Relaxed surfaces of ScNiP (P63/mmc)

Miller indices refer to the conventional cell with roughly a = 3.7 Å, c = 7.2 Å. A slab's termination, or an adsorbate's site, needn't be the most stable one. Unless it was free, the lattice is the bulk crystal's, which may come from another functional.

A (10-12) slab (6 Ni, 6 P and 6 Sc atoms), relaxed in RPBE:
18
Lattice="3.8271 0 0 0 9.8152 0 0 0 20.6034" pbc="T T F"
Ni 1.914 0.52 7.496
P 0 5.524 7.579
Sc 1.914 7.364 7.893
Sc 0 2.633 8.107
P 0 9.582 8.068
Ni 1.914 4.586 8.203
Ni 0 8.213 9.813
P 1.914 3.238 9.969
Sc 1.914 0.431 10.302
Sc 0 5.339 10.302
P 1.914 7.439 10.634
Ni 0 2.464 10.79
Ni 1.914 6.091 12.401
P 0 1.095 12.536
Sc 0 8.044 12.497
Sc 1.914 3.314 12.71
P 0 5.153 13.024
Ni 1.914 0.342 13.107

A (10-12) slab with C added as an adsorbate (1 C, 12 Ni, 12 P and 12 Sc atoms), relaxed in RPBE with the first 20 atoms held:
37
Lattice="7.6541 0 0 0 9.8152 0 0 0 20.6034" pbc="T T F"
Ni 1.914 0.52 6.246
Ni 5.741 0.52 6.246
P 0 5.524 6.329
P 3.827 5.524 6.329
Sc 1.914 7.364 6.643
Sc 5.741 7.364 6.643
P 0 9.582 6.818
P 3.827 9.582 6.818
Sc 0 2.633 6.857
Sc 3.827 2.633 6.857
Ni 1.914 4.586 6.953
Ni 5.741 4.586 6.953
Ni 0 8.213 8.563
Ni 3.827 8.213 8.563
P 1.914 3.238 8.719
P 5.741 3.238 8.719
Sc 1.914 0.431 9.052
Sc 5.741 0.431 9.052
Sc 0 5.339 9.052
Sc 3.827 5.339 9.052
P 1.914 7.415 9.374
P 5.741 7.417 9.365
Ni 0.002 2.487 9.563
Ni 3.825 2.487 9.563
Ni 5.741 6.012 11.109
Sc 3.991 8.107 11.326
Sc 7.49 8.107 11.326
P 0.085 1.158 11.353
P 3.742 1.158 11.353
Ni 1.914 6.346 11.421
Sc 1.914 3.3 11.468
Sc 5.741 3.307 11.478
Ni 5.741 0.439 11.723
P 0.015 5.123 11.742
P 3.812 5.123 11.742
Ni 1.914 0.056 11.901
C 1.914 8.083 12.1

A (10-12) slab (12 Ni, 12 P and 12 Sc atoms), relaxed in RPBE with the first 20 atoms held:
36
Lattice="7.6541 0 0 0 9.8152 0 0 0 20.6034" pbc="T T F"
Ni 1.914 0.52 6.246
Ni 5.741 0.52 6.246
P 0 5.524 6.329
P 3.827 5.524 6.329
Sc 1.914 7.364 6.643
Sc 5.741 7.364 6.643
P 0 9.582 6.818
P 3.827 9.582 6.818
Sc 0 2.633 6.857
Sc 3.827 2.633 6.857
Ni 1.914 4.586 6.953
Ni 5.741 4.586 6.953
Ni 0 8.213 8.563
Ni 3.827 8.213 8.563
P 1.914 3.238 8.719
P 5.741 3.238 8.719
Sc 1.914 0.431 9.052
Sc 5.741 0.431 9.052
Sc 0 5.339 9.052
Sc 3.827 5.339 9.052
P 1.914 7.438 9.385
P 5.741 7.438 9.384
Ni 0 2.46 9.539
Ni 3.827 2.46 9.539
Ni 1.914 6.093 11.153
Ni 5.741 6.092 11.151
Sc 0 8.042 11.245
Sc 3.827 8.042 11.245
P 0 1.092 11.288
P 3.827 1.092 11.288
Sc 1.914 3.316 11.46
Sc 5.741 3.313 11.46
Ni 1.914 0.341 11.846
Ni 5.741 0.341 11.846
P 0 5.148 11.771
P 3.827 5.148 11.771
